Relaxed structures from a DFT study of atomic O adsorbed on GaAs(110), with one OH on each top Ga and one H on each top As

They can include metastable forms and reference structures, such as a clean host or a free molecule. Learned potentials proposed many of the starting structures, and made any amorphous part.

A slab (As30Ga30H24O13), relaxed in r2SCAN+rVV10 with the first 42 atoms held:
97
Lattice="11.9803 0 0 0 11.2952 0 0 0 29" pbc="T T F"
H 0.693 4.458 5.005
H 4.683 4.457 5.003
H 8.671 4.458 5
H 0.688 10.106 5.002
H 4.677 10.106 5
H 8.676 10.107 5.001
O 3.862 4.509 5.504
O 7.853 4.507 5.505
O 11.853 4.505 5.507
O 3.858 10.156 5.505
O 7.857 10.155 5.505
O 11.848 10.156 5.504
H 2.028 2.266 5.864
H 6.022 2.264 5.863
H 10.014 2.266 5.864
H 2.027 7.912 5.863
H 6.022 7.912 5.863
H 10.016 7.911 5.863
Ga 0.007 5.607 6.942
Ga 4 5.609 6.94
Ga 7.993 5.608 6.941
Ga 0.006 11.257 6.94
Ga 3.999 11.257 6.94
Ga 7.994 11.256 6.94
As 2.003 1.36 7.065
As 5.997 1.359 7.064
As 9.991 1.36 7.066
As 2.004 7.007 7.065
As 5.997 7.007 7.065
As 9.991 7.006 7.065
Ga 1.995 2.848 9.015
Ga 5.989 2.847 9.014
Ga 9.982 2.848 9.015
As 0 4.254 8.992
As 3.993 4.253 8.988
As 7.986 4.253 8.988
Ga 1.995 8.495 9.015
Ga 5.989 8.495 9.014
Ga 9.983 8.493 9.014
As -0.001 9.901 8.988
As 3.993 9.901 8.988
As 7.987 9.9 8.988
Ga 0.001 0.002 10.988
Ga 7.978 0.006 10.987
As 1.998 1.413 10.983
As 5.982 1.417 11.007
As 9.981 1.411 10.991
Ga 7.984 5.642 10.997
Ga 4 5.655 10.985
Ga 11.979 5.663 10.983
As 2.003 7.069 10.993
As 5.992 7.067 10.999
As 9.98 7.059 10.98
Ga 3.992 11.286 11.018
Ga 1.982 2.889 12.92
Ga 10.004 8.497 12.944
Ga 9.991 2.841 12.967
Ga 5.963 2.854 12.985
As 7.987 4.245 13.008
As 3.986 4.269 12.994
As 11.963 4.274 12.98
Ga 2 8.49 12.98
Ga 5.988 8.452 13.015
As 0.011 9.906 12.984
As 7.985 9.861 12.957
As 4.013 9.898 13.054
As 1.942 1.437 14.849
As 10.035 1.335 14.909
As 1.973 6.995 14.922
As 9.997 7.052 14.902
Ga 11.954 5.614 15.037
As 5.992 6.955 14.967
Ga 8.116 11.15 14.997
Ga 0.037 11.254 15.043
As 6.345 1.541 15.075
Ga 3.951 5.599 15.063
Ga 8.04 5.62 15.052
Ga 3.698 11.111 15.174
O 5.032 0.799 15.956
H 9.994 2.217 16.126
H 1.99 2.301 16.079
H 6.787 2.61 16.055
H 1.999 7.899 16.119
H 6.019 7.885 16.15
H 10.004 7.968 16.093
O 8.036 9.909 16.313
O 3.121 9.922 16.44
O 3.678 4.529 16.498
O 8.089 4.512 16.49
O 11.719 4.522 16.468
O 0.127 10.172 16.48
H 1.064 10.031 16.693
H 4.473 4.109 16.841
H 8.966 4.507 16.894
H 0.553 4.38 16.962
H 8.336 10.231 17.168
H 3.621 10.045 17.253

A slab (As30Ga30H24O13), relaxed in r2SCAN+rVV10 with the first 42 atoms held:
97
Lattice="11.9803 0 0 0 11.2952 0 0 0 29" pbc="T T F"
H 0.693 4.458 5.005
H 4.683 4.457 5.003
H 8.671 4.458 5
H 0.688 10.106 5.002
H 4.677 10.106 5
H 8.676 10.107 5.001
O 3.862 4.509 5.504
O 7.853 4.507 5.505
O 11.853 4.505 5.507
O 3.858 10.156 5.505
O 7.857 10.155 5.505
O 11.848 10.156 5.504
H 2.028 2.266 5.864
H 6.022 2.264 5.863
H 10.014 2.266 5.864
H 2.027 7.912 5.863
H 6.022 7.912 5.863
H 10.016 7.911 5.863
Ga 0.007 5.607 6.942
Ga 4 5.609 6.94
Ga 7.993 5.608 6.941
Ga 0.006 11.257 6.94
Ga 3.999 11.257 6.94
Ga 7.994 11.256 6.94
As 2.003 1.36 7.065
As 5.997 1.359 7.064
As 9.991 1.36 7.066
As 2.004 7.007 7.065
As 5.997 7.007 7.065
As 9.991 7.006 7.065
Ga 1.995 2.848 9.015
Ga 5.989 2.847 9.014
Ga 9.982 2.848 9.015
As 0 4.254 8.992
As 3.993 4.253 8.988
As 7.986 4.253 8.988
Ga 1.995 8.495 9.015
Ga 5.989 8.495 9.014
Ga 9.983 8.493 9.014
As -0.001 9.901 8.988
As 3.993 9.901 8.988
As 7.987 9.9 8.988
Ga 0.001 0.009 10.993
Ga 3.996 0.002 10.994
Ga 7.984 0.015 10.979
As 2.001 1.422 10.994
As 5.989 1.426 11.001
As 9.982 1.425 11.004
Ga 3.99 5.65 10.988
Ga 7.991 5.633 11.004
Ga 11.974 5.647 10.998
As 5.993 7.045 10.975
As 1.992 7.062 10.995
As 9.981 7.061 10.992
Ga 5.98 8.464 12.947
Ga 5.987 2.835 13.002
Ga 9.974 2.835 13.007
Ga 1.998 2.871 12.962
As 4.004 4.264 12.998
As 7.978 4.26 13.035
As 11.969 4.254 13.006
Ga 1.996 8.496 12.974
Ga 9.995 8.508 12.959
As 0.007 9.915 12.998
As 3.999 9.894 12.994
As 7.976 9.88 12.954
As 5.968 1.323 14.945
As 2.001 1.401 14.905
As 2.005 7.01 14.927
As 6.002 7.026 14.946
As 10.011 7.05 14.916
As 9.984 1.31 14.953
Ga 0 5.622 15.046
Ga 7.971 11.222 14.98
Ga 4.001 5.606 15.05
Ga 8.033 5.633 15.094
Ga 3.936 11.232 15.058
Ga 0.043 11.251 15.067
H 6.024 2.23 16.145
H 2.04 2.298 16.112
H 2.011 7.921 16.124
H 10.051 7.964 16.11
H 9.951 2.216 16.154
O 5.847 8.168 16.33
H 6.63 8.782 16.345
O 7.884 9.927 16.29
O 3.873 4.431 16.428
O 8.047 4.511 16.515
O 11.768 4.531 16.481
O 0.102 10.152 16.501
O 3.627 10.162 16.479
H 4.302 9.468 16.554
H 1.004 10.095 16.84
H 0.595 4.433 16.997
H 8.902 4.524 16.96
H 4.515 4.598 17.125
H 8.233 10.189 17.147
